Relaxed point defects in Cu2PtZn (P4/mmm)

Each is one defect in a periodic cell, named by the atoms that it adds and removes. Nearby atoms may have rearranged, and its site needn't be the most stable one. Unless it was free, the lattice is the bulk crystal's, which may come from another functional.

One Pt vacancy (Cu32Pt15Zn16), relaxed in r2SCAN:
63
Lattice="-7.3822 -7.3822 0 7.3822 -7.3822 0 0 7.3822 7.5592" pbc="T T T"
Pt 0 -11.117 0
Zn -1.848 -9.231 0
Zn 1.848 -9.231 0
Pt -3.735 -7.382 0
Pt 0 -7.382 0
Pt 3.735 -7.382 0
Zn -5.582 -5.582 0
Zn 5.582 -5.582 0
Zn -1.848 -5.534 0
Zn 1.848 -5.534 0
Pt -3.691 -3.691 0
Pt 3.691 -3.691 0
Pt 0 -3.647 0
Zn -1.801 -1.801 0
Zn 1.801 -1.801 0
Cu 0 -9.231 1.884
Cu -1.849 -7.382 1.884
Cu 1.849 -7.382 1.884
Cu -3.699 -5.538 1.886
Cu 0 -5.534 1.884
Cu 3.699 -5.538 1.886
Cu -5.538 -3.699 1.886
Cu -1.844 -3.683 1.886
Cu 1.844 -3.683 1.886
Cu 5.538 -3.699 1.886
Cu -3.683 -1.844 1.886
Cu 0 -1.817 1.874
Cu 3.683 -1.844 1.886
Cu -1.817 0 1.874
Cu 1.817 0 1.874
Cu 0 1.817 1.874
Zn -1.844 -9.226 3.776
Zn 1.844 -9.226 3.776
Pt 0 -7.382 3.801
Zn -1.844 -5.538 3.776
Zn 1.844 -5.538 3.776
Pt -3.691 -3.691 3.78
Pt 0 -3.691 3.78
Pt 3.691 -3.691 3.78
Zn -1.844 -1.844 3.783
Zn 1.844 -1.844 3.783
Pt -3.691 0 3.78
Pt 0 0 3.758
Pt 3.691 0 3.78
Zn -1.844 1.844 3.783
Zn 1.844 1.844 3.783
Pt 0 3.691 3.78
Cu 0 -9.199 5.685
Cu -1.817 -7.382 5.685
Cu 1.817 -7.382 5.685
Cu 0 -5.565 5.685
Cu -3.683 -5.538 5.673
Cu 3.683 -5.538 5.673
Cu -5.538 -3.683 5.673
Cu -1.844 -3.699 5.673
Cu 1.844 -3.699 5.673
Cu 5.538 -3.683 5.673
Cu -3.699 -1.844 5.673
Cu 0 -1.849 5.675
Cu 3.699 -1.844 5.673
Cu -1.849 0 5.675
Cu 1.849 0 5.675
Cu 0 1.849 5.675

One Cu vacancy (Cu31Pt16Zn16), relaxed in r2SCAN:
63
Lattice="-7.3822 -7.3822 0 7.3822 -7.3822 0 0 7.3822 7.5592" pbc="T T T"
Pt -3.673 -11.082 0.004
Pt 0 -11.055 0.001
Pt 3.673 -11.082 0.004
Zn -1.851 -9.214 0.001
Zn 1.851 -9.214 0.001
Pt -3.709 -7.373 0.004
Pt 3.709 -7.373 0.004
Zn -1.851 -1.86 0.001
Zn 1.851 -1.86 0.001
Pt 0 -0.018 0.001
Zn -1.786 -12.919 0.052
Zn 1.786 -12.919 0.052
Cu -1.813 -11.068 1.89
Cu 1.813 -11.068 1.89
Cu 0 -9.22 1.89
Cu -1.851 -7.372 1.89
Cu 1.851 -7.372 1.89
Cu -3.721 -5.537 1.89
Cu 0 -5.537 1.89
Cu 3.721 -5.537 1.89
Cu -1.851 -3.702 1.89
Cu 1.851 -3.702 1.89
Cu 0 -1.853 1.89
Cu -3.691 -1.846 1.89
Cu 3.691 -1.846 1.89
Cu -1.813 -0.006 1.89
Cu 1.813 -0.006 1.89
Zn -1.786 1.846 3.728
Zn 1.786 1.846 3.728
Pt 0 -11.055 3.779
Zn -1.851 -9.214 3.779
Zn 1.851 -9.214 3.779
Pt 0 -7.373 3.783
Zn -1.853 -5.537 3.782
Zn 1.853 -5.537 3.782
Pt -3.709 -3.7 3.775
Pt 0 -3.7 3.783
Pt 3.709 -3.7 3.775
Zn -1.851 -1.86 3.779
Zn 1.851 -1.86 3.779
Pt -3.673 0.009 3.775
Pt 0 -0.018 3.779
Pt 3.673 0.009 3.775
Cu 0 1.846 5.649
Cu -1.848 -7.375 5.669
Cu 1.848 -7.375 5.669
Cu 0 -5.537 5.69
Cu -1.848 -3.698 5.669
Cu 1.848 -3.698 5.669
Cu -3.691 -1.846 5.669
Cu 0 -1.846 5.669
Cu 3.691 -1.846 5.669
Cu -1.848 0.007 5.67
Cu 1.848 0.007 5.67
Cu -3.691 1.846 5.669
Cu 3.691 1.846 5.669
Cu -1.848 3.684 5.67
Cu 1.848 3.684 5.67
Cu 0 5.537 5.669
Pt 0 0.009 7.556
Zn -1.853 1.846 7.557
Zn 1.853 1.846 7.557
Pt 0 3.682 7.556

One Zn vacancy (Cu32Pt16Zn15), relaxed in r2SCAN:
63
Lattice="-7.3822 -7.3822 0 7.3822 -7.3822 0 0 7.3822 7.5592" pbc="T T T"
Zn -1.833 -12.919 0
Pt -0.006 -11.067 0
Zn -5.537 -9.215 0
Zn -1.846 -9.228 0
Zn 1.846 -9.24 0
Pt -3.685 -7.388 0
Pt 0.005 -7.377 0
Pt 3.686 -7.377 0
Zn -1.858 -5.537 0
Zn 1.846 -5.537 0
Pt -3.685 -3.685 0
Pt 0.005 -3.696 0
Pt 3.686 -3.696 0
Zn -1.846 -1.846 0
Pt -0.006 -0.006 0
Cu 0.027 -12.919 1.839
Cu 1.846 -11.1 1.839
Cu -5.537 -7.355 1.839
Cu -3.718 -5.537 1.839
Cu 0.004 -9.224 1.891
Cu 3.687 -9.224 1.891
Cu -1.841 -7.378 1.891
Cu 1.846 -7.376 1.898
Cu 5.533 -7.378 1.891
Cu 0.007 -5.537 1.898
Cu 3.685 -5.537 1.898
Cu -1.841 -3.695 1.891
Cu 1.846 -3.698 1.898
Cu 5.533 -3.695 1.891
Cu 0.004 -1.85 1.891
Cu 3.687 -1.85 1.891
Zn -5.537 -5.537 3.735
Pt 0.005 -11.079 3.765
Pt -3.696 -7.377 3.765
Pt 0.005 -7.377 3.794
Zn -1.846 -5.537 3.78
Zn 1.846 -5.537 3.824
Pt -3.696 -3.696 3.765
Pt 0.005 -3.696 3.794
Pt 3.686 -3.696 3.794
Zn -5.537 -1.846 3.78
Zn -1.846 -1.846 3.78
Zn 1.846 -1.846 3.78
Zn 5.537 -1.846 3.78
Pt -3.696 0.005 3.794
Pt 0.005 0.005 3.765
Zn -1.846 1.846 3.78
Cu -3.698 -5.537 5.661
Cu 0.027 -5.537 5.72
Cu -5.537 -3.698 5.661
Cu -1.85 -3.695 5.669
Cu 1.846 -3.718 5.72
Cu -3.695 -1.85 5.669
Cu 0.004 -1.841 5.669
Cu 3.687 -1.841 5.669
Cu -5.537 0.027 5.72
Cu -1.841 0.004 5.669
Cu 1.846 0.007 5.661
Cu 5.533 0.004 5.669
Cu -3.718 1.846 5.72
Cu 0.007 1.846 5.661
Cu -1.841 3.687 5.669
Cu 0.004 5.533 5.669
